Relaxed structures from a DFT study of these cases:
- an O vacancy with added NH near the interface of amorphous Al2O3 on amorphous InGaZn4O7
- an O vacancy near the interface of amorphous Al2O3 on amorphous InGaZn4O7

They can include metastable forms and reference structures, such as a clean host or a free molecule. Learned potentials proposed many of the starting structures, and made any amorphous part.

A periodic cell (Al52Ga11HIn11NO154Zn44, charge +4), relaxed in r2SCAN:
274
Lattice="11 0 0 0 11 0 0 0 25.5228" pbc="T T T"
O 2.18 0.316 0.012
Al 3.624 1.35 0.034
Zn 3.576 4.384 0.053
Zn 0.558 1.342 0.171
O 5.535 3.931 0.168
O 8.543 7.734 0.191
Zn 2.309 6.899 0.278
Al 10.671 4.59 0.362
Zn 10.517 7.89 0.433
Zn 5.088 8.641 0.376
Ga 6.654 0.491 0.5
In 7.518 5.81 0.626
O 6.987 9.714 0.601
O 3.2 8.802 0.778
Zn 8.622 2.322 1.388
O 2.988 5.593 1.455
O 6.014 7.199 1.465
O 3.96 1.878 1.701
O 10.425 1.565 1.827
O 7.761 4.009 2.048
O 6.891 1.358 2.111
O 0.838 7.61 2.121
In 7.743 8.457 2.132
In 5.722 3.186 2.24
O 10.827 4.484 2.167
Zn 4.458 6.501 2.382
Zn 1.337 5.727 2.565
Zn 2.35 8.856 2.582
O 8.723 6.657 2.672
Zn 10.68 10.895 2.74
Ga 3.046 0.95 3.015
O 9.525 9.376 3.011
O 1.664 10.664 3.029
Zn 0.321 2.776 3.164
O 4.865 4.843 3.329
Zn 10.447 7.646 3.517
In 8.949 4.81 3.623
O 3.787 7.892 3.634
O 6.954 9.621 3.703
Zn 6.331 0.605 3.827
O 2.149 2.397 3.835
O 4.393 10.984 3.829
O 5.574 2.451 4.35
Zn 5.251 8.942 4.401
O 1.926 5.469 4.462
In 3.388 3.866 4.622
O 10.186 3.346 4.734
Ga 8.684 9.99 4.654
O 10.301 0.168 4.811
Zn 5.75 5.733 4.816
O 0.939 8.388 4.875
Zn 1.103 10.343 5.02
O 9.949 6.32 5.115
Zn 2.611 7.296 5.092
O 7.561 4.992 5.267
O 7.702 0.44 5.402
O 6.355 7.363 5.584
Zn 4.269 0.52 5.684
In 0.36 4.815 5.766
Zn 9.437 1.556 5.913
Ga 8.143 6.826 5.921
O 8.902 8.657 5.925
In 6.465 3.213 6.126
O 4.66 4.589 6.067
O 2.415 0.178 6.2
O 5.036 9.733 6.181
In 10.786 7.945 6.596
O 1.807 3.554 6.678
Zn 1.502 1.639 6.947
O 3.304 7.683 6.877
Zn 6.616 10.749 6.889
O 5.394 1.419 7.027
O 8.212 2.451 7.146
Zn 5.338 8.115 7.213
Zn 2.812 9.569 7.408
O 0.588 6.138 7.472
O 10.698 1.452 7.58
O 0.854 9.284 7.714
O 8.686 6.78 7.764
Zn 4.681 5.069 7.925
O 6.278 4.008 8.181
Zn 2.312 6.81 8.275
O 6.639 9.508 8.397
Zn 4.211 1.167 8.543
Ga 1.964 3.798 8.526
O 5.602 6.694 8.512
Zn 9.751 2.84 8.579
Zn 0.062 10.794 8.573
Zn 7.005 2.312 8.749
Zn 7.324 5.549 8.846
O 2.558 2.084 8.911
Zn 10.283 5.693 8.97
O 3.84 10.269 8.953
O 3.151 5.064 9.104
In 8.288 8.426 9.056
O 8.833 4.428 9.376
O 0.431 3.968 9.5
O 9.451 10.066 9.558
O 5.671 1.424 9.898
O 2.499 7.517 10.02
O 8.555 1.996 10.059
Zn 5.617 10.258 10.052
O 1.103 10.916 10.237
O 10.473 7.073 10.321
Zn 5.555 7.427 10.264
O 7.486 7.024 10.427
Ga 8.501 0.282 10.683
In 2.777 9.549 10.676
In 2.102 1.645 10.951
Ga 8.447 3.629 11.123
Zn 3.398 5.138 11.088
Ga 1.105 7.156 11.151
O 4.739 8.781 11.244
Zn 10.691 9.774 11.222
Ga 5.419 2.504 11.348
O 6.624 3.93 11.33
O 7.112 10.317 11.276
Zn 0.398 4.345 11.475
O 3.721 3.243 11.602
Zn 8.965 6.914 11.735
O 3.432 0.276 11.797
O 9.589 4.896 11.905
O 1.167 8.782 11.999
O 9.687 0.207 12.085
O 0.65 2.538 12.155
O 1.73 5.683 12.195
O 4.838 6.003 12.331
O 9.364 8.623 12.609
Zn 6.642 5.207 12.833
O 8.494 2.582 12.903
Ga 10.124 1.713 12.956
Zn 4.751 8.021 13.025
Zn 7.754 9.643 12.989
O 5.589 1.616 13.069
H 4.309 5.722 13.123
Al 4.056 0.6 13.386
O 8.048 6.229 13.676
Zn 10.988 8.713 13.65
Zn 4.287 3.335 13.79
Zn 9.765 5.327 13.835
O 3.002 7.677 13.87
Ga 7.126 2.218 14.118
O 6.389 8.437 14.059
O 3.116 1.827 14.169
Zn 1.391 2.607 14.187
Al 1.979 6.226 14.152
O 6.248 3.925 14.308
O 0.217 6.856 14.25
O 4.218 10.093 14.347
O 10.919 1.346 14.516
O 0.088 4.137 14.471
N 3.393 4.937 14.536
O 7.186 10.819 14.542
O 1.219 9.792 14.736
Al 2.815 9.057 14.943
Al 7.517 7.343 14.99
Al 5.801 9.858 15.237
Al 0.249 0.021 15.569
O 4.215 5.559 15.611
O 7.849 1.917 15.827
O 8.987 7.751 15.932
O 9.627 10.373 15.922
Al 8.085 0.201 16.028
Al 6.041 4.641 15.98
O 1.797 6.197 16.045
O 6.502 6.389 16.063
Al 0.127 6.885 16.063
Al 10.983 3.964 16.208
O 1.641 3.153 16.275
O 4.768 3.223 16.303
Al 3.176 4.057 16.326
O 5.385 0.173 16.567
O 3.123 8.486 16.573
O 6.427 8.913 16.626
O 10.223 5.531 16.709
O 7.547 4.252 16.9
O 0.294 8.361 17.041
Al 9.628 8.982 17.02
O 0.864 0.494 17.063
O 9.974 3.022 17.236
Al 4.97 1.743 17.269
Al 3.236 6.527 17.303
Al 8.084 2.633 17.513
Al 1.618 1.906 17.595
Al 8.687 5.393 17.623
Al 6.306 7.425 17.686
Al 1.873 8.759 17.845
O 7.736 10.962 17.76
O 3.322 1.523 17.942
O 3.043 4.756 17.904
Al 6.097 10.212 17.992
O 4.891 6.476 18.215
O 6.31 2.405 18.261
O 7.709 6.607 18.457
O 2.312 7.25 18.605
O 9.469 9.455 18.707
O 1.143 2.94 18.933
O 2.229 10.094 18.881
O 8.898 1.9 19.007
O 5.807 8.762 18.987
Al 10.258 3.11 19.13
O 9.149 4.587 19.164
O 5.144 0.196 19.308
Al 8.961 0.155 19.26
Al 3.367 0.37 19.315
Al 2.526 4.211 19.522
Al 5.789 3.137 19.765
Al 5.126 5.978 19.949
O 6.422 4.765 20.024
O 1.1 5.296 20.05
O 3.97 3.118 20.083
Al 9.982 8.54 20.097
Al 8.107 5.657 20.172
O 0.703 8.435 20.168
O 10.689 0.265 20.292
Al 1.964 6.987 20.327
O 9.216 7.06 20.434
Al 1.189 10.163 20.47
O 3.531 5.596 20.571
Al 4.981 8.665 20.56
O 7.769 10.825 20.566
O 2.461 0.454 20.833
Al 6.133 0.377 20.906
O 10.55 3.036 20.953
O 3.255 8.362 20.965
O 5.806 7.168 21.114
O 5.922 2.105 21.181
Al 0.568 4.381 21.437
O 5.272 10.006 21.638
Al 10.747 1.44 21.699
O 9.532 9.206 21.684
Al 4.249 2.647 21.855
O 2.196 3.78 22.037
O 8.376 5.559 22.029
O 1.806 6.632 22.13
Al 9.005 7.309 22.193
Al 8.406 10.493 22.251
O 0.957 10.079 22.395
O 9.231 1.139 22.541
Al 3.279 5.357 22.494
Al 2.353 0.34 22.622
Al 2.939 8.097 22.737
O 3.97 1.167 22.797
O 4.702 4.113 22.799
O 6.824 0.333 22.974
O 1.066 1.636 22.972
O 10.79 4.811 22.983
Al 5.95 7.237 23.046
O 7.603 7.959 22.98
O 4.189 6.86 23.122
Al 8.956 4.586 23.345
O 10.41 7.489 23.288
O 7.544 3.398 23.395
Al 10.602 9.315 23.394
Al 5.06 10.569 23.39
Al 7.883 1.678 23.543
O 3.256 9.855 23.503
Al 0.794 6.359 23.657
Al 1.644 3.286 23.787
O 8.945 9.947 23.926
Al 6.03 4.238 23.977
O 2.29 5.114 24.097
O 5.746 8.877 24.094
O 6.506 5.908 24.187
O 1.912 7.876 24.214
Al 7.682 8.875 24.558
O 3.026 2.746 24.763
Al 2.112 9.567 25.023
O 5.052 0.408 25.095
O 0.404 3.18 25.133
O 9.065 4.745 25.132
O 0.286 9.537 25.114
O 8.009 1.481 25.268
O 0.354 6.148 25.445

A periodic cell (Al52Ga11HIn11NO154Zn44, charge +3, net moment 1 μB), relaxed in r2SCAN:
274
Lattice="11 0 0 0 11 0 0 0 25.5228" pbc="T T T"
O 2.178 0.327 0.001
Al 3.622 1.36 0.032
Zn 3.57 4.404 0.042
Zn 0.552 1.344 0.167
O 5.53 3.937 0.168
O 8.537 7.74 0.188
Zn 2.273 6.937 0.324
Al 10.667 4.592 0.358
Zn 10.507 7.898 0.42
Zn 5.082 8.642 0.379
Ga 6.651 0.498 0.501
In 7.518 5.816 0.632
O 6.987 9.723 0.604
O 3.199 8.825 0.784
Zn 8.616 2.326 1.391
O 2.982 5.6 1.45
O 6.009 7.205 1.467
O 3.957 1.881 1.698
O 10.419 1.565 1.821
O 7.754 4.011 2.048
O 6.888 1.365 2.111
O 0.849 7.607 2.106
In 7.736 8.461 2.136
In 5.71 3.191 2.245
O 10.822 4.481 2.162
Zn 4.452 6.503 2.384
Zn 1.336 5.715 2.568
Zn 2.351 8.868 2.595
O 8.717 6.653 2.656
Zn 10.677 10.894 2.736
Ga 3.044 0.949 3.014
O 9.524 9.373 3.002
O 1.654 10.67 3.026
Zn 0.316 2.773 3.162
O 4.852 4.846 3.328
Zn 10.45 7.645 3.505
In 8.943 4.808 3.625
O 3.783 7.894 3.631
O 6.957 9.631 3.711
Zn 6.314 0.609 3.823
O 2.145 2.401 3.82
O 4.384 10.973 3.815
O 5.557 2.452 4.349
Zn 5.245 8.947 4.412
O 1.917 5.461 4.457
In 3.382 3.858 4.633
O 10.179 3.337 4.728
Ga 8.68 9.987 4.652
O 10.292 0.165 4.807
Zn 5.748 5.723 4.813
O 0.924 8.382 4.856
Zn 1.093 10.334 5.028
O 9.944 6.309 5.098
Zn 2.6 7.288 5.082
O 7.56 4.975 5.269
O 7.705 0.441 5.421
O 6.363 7.358 5.558
Zn 4.265 0.509 5.681
In 0.352 4.805 5.764
Zn 9.434 1.538 5.923
Ga 8.141 6.819 5.913
O 8.906 8.649 5.912
In 6.448 3.202 6.124
O 4.652 4.594 6.071
O 2.412 0.17 6.188
O 5.031 9.728 6.19
In 10.787 7.938 6.591
O 1.805 3.548 6.659
O 3.284 7.667 6.858
Zn 6.6 10.739 6.906
O 5.393 1.418 7.024
Zn 1.512 1.622 6.972
O 8.209 2.44 7.144
Zn 5.335 8.085 7.194
Zn 2.833 9.56 7.399
O 0.576 6.129 7.463
O 10.688 1.443 7.571
O 0.852 9.298 7.68
O 8.691 6.779 7.753
Zn 4.686 5.066 7.933
O 6.284 3.998 8.166
Zn 2.312 6.801 8.264
O 6.667 9.529 8.421
Zn 4.223 1.156 8.55
Ga 1.975 3.791 8.512
O 5.603 6.686 8.516
Zn 9.773 2.829 8.601
Zn 0.066 10.784 8.58
O 2.541 2.057 8.85
Zn 7.003 2.313 8.762
Zn 7.331 5.55 8.836
Zn 10.278 5.685 8.97
O 3.846 10.26 8.952
O 3.143 5.067 9.093
In 8.297 8.425 9.054
O 8.831 4.412 9.368
O 0.433 3.949 9.479
O 9.46 10.063 9.572
O 5.677 1.419 9.908
O 2.479 7.529 9.997
O 8.559 1.988 10.058
Zn 5.624 10.25 10.065
O 1.115 10.916 10.234
O 10.47 7.07 10.312
Zn 5.563 7.428 10.257
O 7.495 7.026 10.423
Ga 8.499 0.275 10.694
In 2.787 9.541 10.677
In 2.121 1.647 10.928
Ga 8.438 3.625 11.124
Zn 3.398 5.111 11.102
Ga 1.103 7.154 11.143
Zn 10.703 9.779 11.236
O 6.614 3.918 11.338
O 4.739 8.755 11.258
O 7.107 10.332 11.306
Ga 5.382 2.51 11.354
O 3.663 3.193 11.454
Zn 0.397 4.337 11.462
Zn 8.964 6.919 11.735
O 3.454 0.264 11.779
O 9.588 4.893 11.89
O 1.172 8.774 12.003
O 9.693 0.205 12.09
O 0.653 2.533 12.138
O 1.723 5.677 12.175
O 4.815 5.958 12.36
O 9.375 8.616 12.626
Zn 6.625 5.203 12.84
Ga 10.139 1.715 12.95
O 8.502 2.575 12.893
Zn 4.758 7.954 13.032
Zn 7.764 9.636 12.999
O 5.572 1.651 13.096
H 4.298 5.603 13.155
Al 4.052 0.588 13.373
O 8.049 6.235 13.656
Zn 0.001 8.691 13.661
Zn 9.766 5.338 13.821
O 3.001 7.678 13.876
Zn 4.369 3.253 14.025
Ga 7.155 2.231 14.126
O 6.391 8.435 14.065
O 3.09 1.795 14.152
Zn 1.396 2.629 14.171
Al 2.019 6.207 14.155
O 6.314 3.941 14.348
O 0.25 6.834 14.264
O 4.221 10.095 14.35
O 10.93 1.345 14.509
O 0.034 4.103 14.46
N 3.405 4.904 14.483
O 7.195 10.821 14.55
O 1.222 9.786 14.75
Al 2.824 9.058 14.943
Al 7.542 7.348 14.979
Al 5.804 9.861 15.234
Al 0.263 0.032 15.57
O 4.249 5.585 15.633
O 7.856 1.917 15.834
O 9.01 7.772 15.913
O 9.641 10.387 15.943
Al 8.091 0.201 16.036
Al 6.023 4.699 15.992
O 1.821 6.15 16.064
O 6.569 6.416 16.089
Al 0.16 6.855 16.075
Al 10.943 3.939 16.194
O 1.616 3.179 16.273
O 4.707 3.227 16.25
Al 3.108 4.173 16.276
O 5.373 0.188 16.566
O 3.134 8.482 16.573
O 6.43 8.94 16.637
O 10.206 5.521 16.697
O 7.513 4.251 16.937
Al 9.655 8.979 17.015
O 0.875 0.516 17.062
O 0.313 8.337 17.052
Al 4.934 1.768 17.235
O 9.947 3.011 17.244
Al 3.276 6.532 17.306
Al 8.056 2.629 17.523
Al 1.623 1.935 17.586
Al 8.669 5.397 17.622
Al 6.335 7.439 17.687
Al 1.891 8.752 17.849
O 7.73 10.984 17.77
O 3.067 4.757 17.916
O 3.316 1.53 17.952
Al 6.088 10.23 17.991
O 6.269 2.408 18.246
O 4.921 6.483 18.218
O 7.725 6.62 18.484
O 2.345 7.254 18.613
O 9.472 9.459 18.702
O 1.134 2.952 18.934
O 2.23 10.097 18.879
O 8.871 1.913 19.031
O 5.82 8.774 18.992
Al 10.246 3.114 19.129
O 9.158 4.599 19.166
O 5.134 0.188 19.325
Al 8.953 0.162 19.259
Al 3.362 0.376 19.313
Al 2.525 4.217 19.515
Al 5.776 3.139 19.758
Al 5.136 5.981 19.948
O 6.425 4.761 20.026
O 3.963 3.121 20.093
O 1.107 5.307 20.053
Al 9.987 8.546 20.096
Al 8.115 5.67 20.17
O 0.71 8.441 20.165
O 10.686 0.272 20.289
Al 1.977 6.992 20.328
O 9.243 7.059 20.448
Al 1.189 10.169 20.465
O 3.541 5.603 20.578
Al 4.987 8.671 20.56
O 7.767 10.825 20.571
O 2.458 0.458 20.833
Al 6.128 0.378 20.906
O 10.547 3.043 20.955
O 3.263 8.369 20.972
O 5.814 7.173 21.116
O 5.921 2.107 21.177
Al 0.567 4.389 21.433
O 5.28 10.004 21.649
Al 10.746 1.446 21.696
O 9.536 9.214 21.684
Al 4.251 2.65 21.855
O 2.192 3.785 22.035
O 8.368 5.569 22.032
O 1.812 6.643 22.133
Al 9.011 7.314 22.198
Al 8.405 10.496 22.252
O 0.956 10.087 22.395
O 9.231 1.143 22.541
Al 3.281 5.362 22.492
Al 2.352 0.344 22.621
Al 2.946 8.097 22.744
O 3.97 1.17 22.797
O 4.703 4.114 22.803
O 6.824 0.339 22.98
O 1.065 1.641 22.969
O 10.786 4.822 22.978
Al 5.954 7.239 23.044
O 7.605 7.969 22.98
O 4.195 6.86 23.126
Al 8.954 4.593 23.342
O 10.415 7.499 23.295
O 7.543 3.403 23.394
Al 10.603 9.324 23.394
Al 5.06 10.573 23.392
Al 7.883 1.684 23.544
O 3.256 9.86 23.504
Al 0.803 6.365 23.661
Al 1.643 3.292 23.783
O 8.944 9.953 23.927
Al 6.03 4.244 23.98
O 2.284 5.116 24.092
O 5.747 8.88 24.1
O 6.51 5.912 24.189
O 1.919 7.879 24.223
Al 7.679 8.882 24.559
O 3.025 2.756 24.761
Al 2.111 9.575 25.022
O 5.051 0.416 25.094
O 0.4 3.183 25.127
O 9.061 4.748 25.13
O 0.285 9.549 25.114
O 8.007 1.488 25.268
O 0.344 6.151 25.443

A periodic cell (Al52Ga11HIn11NO154Zn44, charge +2), relaxed in r2SCAN:
274
Lattice="11 0 0 0 11 0 0 0 25.5228" pbc="T T T"
Al 3.596 1.352 0.018
Zn 3.513 4.381 0.064
Zn 0.531 1.341 0.216
O 5.486 3.928 0.195
O 8.525 7.753 0.155
Al 10.647 4.579 0.354
Zn 2.194 6.983 0.403
Zn 5.06 8.646 0.362
Ga 6.615 0.494 0.507
Zn 10.473 7.906 0.46
O 6.96 9.718 0.563
In 7.527 5.819 0.684
O 3.176 8.847 0.779
Zn 8.588 2.306 1.426
O 2.957 5.6 1.44
O 5.978 7.203 1.418
O 3.912 1.888 1.677
O 10.401 1.562 1.839
O 6.841 1.358 2.116
O 7.737 3.978 2.08
O 10.826 4.471 2.148
O 0.856 7.599 2.096
In 7.718 8.456 2.116
In 5.681 3.194 2.282
Zn 4.439 6.513 2.376
Zn 1.333 5.689 2.599
O 8.667 6.601 2.564
Zn 2.355 8.893 2.627
Zn 10.669 10.894 2.782
Ga 3.035 0.964 3.031
O 9.519 9.349 2.97
O 1.648 10.686 3.018
Zn 0.322 2.777 3.176
O 4.858 4.883 3.331
Zn 10.476 7.676 3.533
In 8.939 4.816 3.637
O 3.778 7.902 3.623
O 6.939 9.569 3.673
Zn 6.304 0.607 3.841
O 2.15 2.426 3.823
O 4.382 10.98 3.797
O 5.462 2.503 4.388
Zn 5.24 8.951 4.441
O 1.942 5.455 4.46
Ga 8.642 9.995 4.629
O 10.197 3.366 4.723
In 3.431 3.844 4.673
O 10.281 0.151 4.798
Zn 5.745 5.757 4.831
O 0.943 8.389 4.848
O 9.957 6.318 5.046
Zn 2.617 7.282 5.092
Zn 1.073 10.345 5.08
O 7.566 5.007 5.277
O 7.661 0.434 5.355
O 6.364 7.383 5.59
Zn 4.283 0.556 5.661
In 0.374 4.822 5.764
Zn 9.431 1.575 5.902
Ga 8.14 6.843 5.926
O 8.924 8.644 5.866
O 4.663 4.658 6.103
O 2.426 0.228 6.164
In 6.455 3.24 6.178
O 4.984 9.751 6.206
In 10.79 7.96 6.596
O 1.843 3.578 6.675
O 3.293 7.66 6.855
Zn 6.604 10.789 6.874
O 5.393 1.459 7.014
Zn 1.525 1.662 6.967
O 8.22 2.474 7.151
Zn 5.362 8.127 7.242
Zn 2.903 9.584 7.341
O 0.586 6.152 7.453
O 10.728 1.477 7.582
O 0.886 9.353 7.606
O 8.73 6.819 7.755
Zn 4.717 5.157 7.967
O 6.271 4.036 8.227
Zn 2.332 6.824 8.274
O 6.707 9.6 8.386
Zn 4.254 1.181 8.545
Ga 2.008 3.83 8.527
Zn 0.094 10.814 8.545
Zn 9.739 2.852 8.55
O 5.641 6.767 8.585
Zn 7.035 2.345 8.776
O 2.608 2.122 8.918
Zn 7.34 5.579 8.871
O 3.862 10.297 8.921
Zn 10.299 5.707 8.971
O 3.163 5.1 9.136
In 8.26 8.452 9.077
O 8.855 4.444 9.401
O 0.456 3.974 9.475
O 9.501 10.064 9.558
O 5.71 1.406 9.904
O 2.512 7.582 9.989
Zn 5.66 10.22 10.031
O 8.609 2.002 10.098
O 1.15 10.94 10.205
O 10.548 7.052 10.343
Zn 5.569 7.283 10.446
O 7.575 7.035 10.453
In 2.833 9.59 10.649
Ga 8.557 0.279 10.7
In 2.13 1.661 10.936
Ga 8.499 3.645 11.138
Zn 3.532 5.185 11.132
Ga 1.178 7.177 11.161
Zn 10.746 9.774 11.157
O 4.761 8.848 11.258
O 7.167 10.307 11.266
Ga 5.47 2.466 11.361
O 6.684 3.874 11.39
Zn 0.456 4.358 11.425
O 3.789 3.253 11.634
Zn 9.047 6.892 11.74
O 3.45 0.317 11.809
O 9.66 4.88 11.948
O 4.986 6.137 12.028
O 1.204 8.817 11.993
O 9.772 0.204 12.091
O 0.71 2.563 12.172
O 1.762 5.68 12.173
O 9.356 8.611 12.611
Zn 6.571 5.292 12.783
Ga 10.195 1.711 12.947
O 8.58 2.615 12.97
Zn 4.616 7.893 12.963
Zn 7.695 9.536 12.95
O 5.676 1.551 13.064
Al 4.117 0.58 13.392
Zn 10.993 8.801 13.596
Zn 4.187 3.407 13.696
O 8.072 6.149 13.729
Zn 9.819 5.275 13.871
O 2.878 7.579 13.895
H 4.131 5.77 14.03
O 6.327 8.315 14.047
Ga 7.126 2.302 14.074
Al 1.794 6.048 14.131
O 3.216 1.825 14.189
Zn 1.494 2.651 14.21
O 0.174 6.964 14.249
O 6.199 3.947 14.286
O 4.194 10.031 14.326
O 0.532 4.447 14.403
N 3.521 5.097 14.491
O 10.967 1.467 14.551
O 7.182 10.662 14.558
O 1.212 9.845 14.738
Al 2.768 9.004 14.905
Al 7.504 7.285 14.987
Al 5.775 9.73 15.191
Al 0.295 0.107 15.573
O 7.836 1.888 15.806
O 3.995 5.191 15.895
O 8.991 7.839 15.918
O 9.662 10.463 15.934
Al 8.067 0.171 15.966
Al 6.069 4.551 15.981
Al 10.887 7.014 16.002
O 6.488 6.295 16.06
O 1.921 3.205 16.179
Al 0.52 4.439 16.236
O 1.528 6.027 16.211
O 5.355 0.049 16.55
O 5.078 3.041 16.455
O 10.027 5.552 16.48
O 3.06 8.394 16.524
O 6.396 8.794 16.617
Al 3.467 3.571 16.852
O 7.575 4.145 16.92
Al 9.632 9.075 17.013
O 0.893 0.578 17.075
O 0.263 8.388 17.061
O 10.789 3.277 17.347
Al 5.064 1.528 17.447
Al 3.117 6.288 17.354
Al 1.282 2.159 17.545
Al 7.885 2.51 17.522
Al 8.655 5.358 17.575
Al 6.24 7.316 17.663
O 7.685 10.955 17.717
Al 1.89 8.707 17.824
O 3.322 1.745 17.858
Al 6.079 10.088 17.919
O 3.025 4.613 18.156
O 4.842 6.389 18.244
O 7.668 6.552 18.441
O 6.374 2.304 18.459
O 2.3 7.203 18.62
O 9.114 1.909 18.674
O 9.442 9.492 18.699
O 2.202 10.1 18.825
O 5.749 8.732 18.989
Al 10.376 3.209 19.12
O 9.157 4.582 19.111
Al 9.008 0.201 19.211
O 5.04 0.259 19.153
Al 3.2 0.513 19.209
O 1.289 2.757 19.229
Al 2.502 4.087 19.797
Al 5.806 3.14 19.879
Al 5.083 5.954 19.981
O 6.414 4.764 20.058
O 1.018 5.286 20.058
Al 8.109 5.654 20.136
O 0.674 8.442 20.147
Al 9.952 8.551 20.073
O 4.018 3.04 20.21
O 10.658 0.29 20.275
Al 1.906 6.968 20.333
O 9.205 7.059 20.401
Al 1.17 10.164 20.441
O 7.771 10.94 20.5
O 3.512 5.548 20.645
Al 4.922 8.646 20.558
Al 6.087 0.367 20.744
O 2.449 0.423 20.812
O 10.429 3.078 20.959
O 3.216 8.336 20.974
O 5.763 7.165 21.121
O 5.982 2.054 21.247
Al 0.45 4.428 21.465
O 9.461 9.219 21.633
O 5.265 10.039 21.556
Al 10.717 1.471 21.677
Al 4.343 2.578 21.944
O 2.104 3.818 21.965
O 8.359 5.558 21.994
O 1.765 6.633 22.135
Al 8.979 7.319 22.166
Al 8.376 10.524 22.225
O 0.912 10.086 22.371
O 9.205 1.158 22.531
Al 3.24 5.338 22.52
Al 2.322 0.319 22.603
O 3.957 1.113 22.806
O 4.68 4.08 22.84
Al 2.916 8.064 22.755
O 1.055 1.65 22.914
O 6.828 0.284 23.024
O 10.714 4.833 23.013
O 7.577 7.951 22.967
O 4.166 6.824 23.138
Al 5.928 7.217 23.057
O 10.395 7.506 23.244
O 7.498 3.389 23.407
Al 8.878 4.611 23.365
Al 10.582 9.32 23.394
Al 5.059 10.558 23.363
O 3.23 9.826 23.469
Al 7.86 1.666 23.563
Al 0.768 6.367 23.678
Al 1.611 3.273 23.764
O 8.939 9.949 23.892
Al 6.001 4.236 24.034
O 2.229 5.075 24.072
O 5.705 8.867 24.057
O 6.522 5.892 24.182
O 1.899 7.852 24.234
Al 7.666 8.89 24.535
O 3.016 2.743 24.715
Al 2.091 9.566 25.011
O 5.022 0.404 25.081
O 0.38 3.166 25.115
O 9.026 4.729 25.148
O 0.268 9.529 25.102
O 7.988 1.482 25.286
O 0.298 6.153 25.438
O 2.144 0.331 25.456
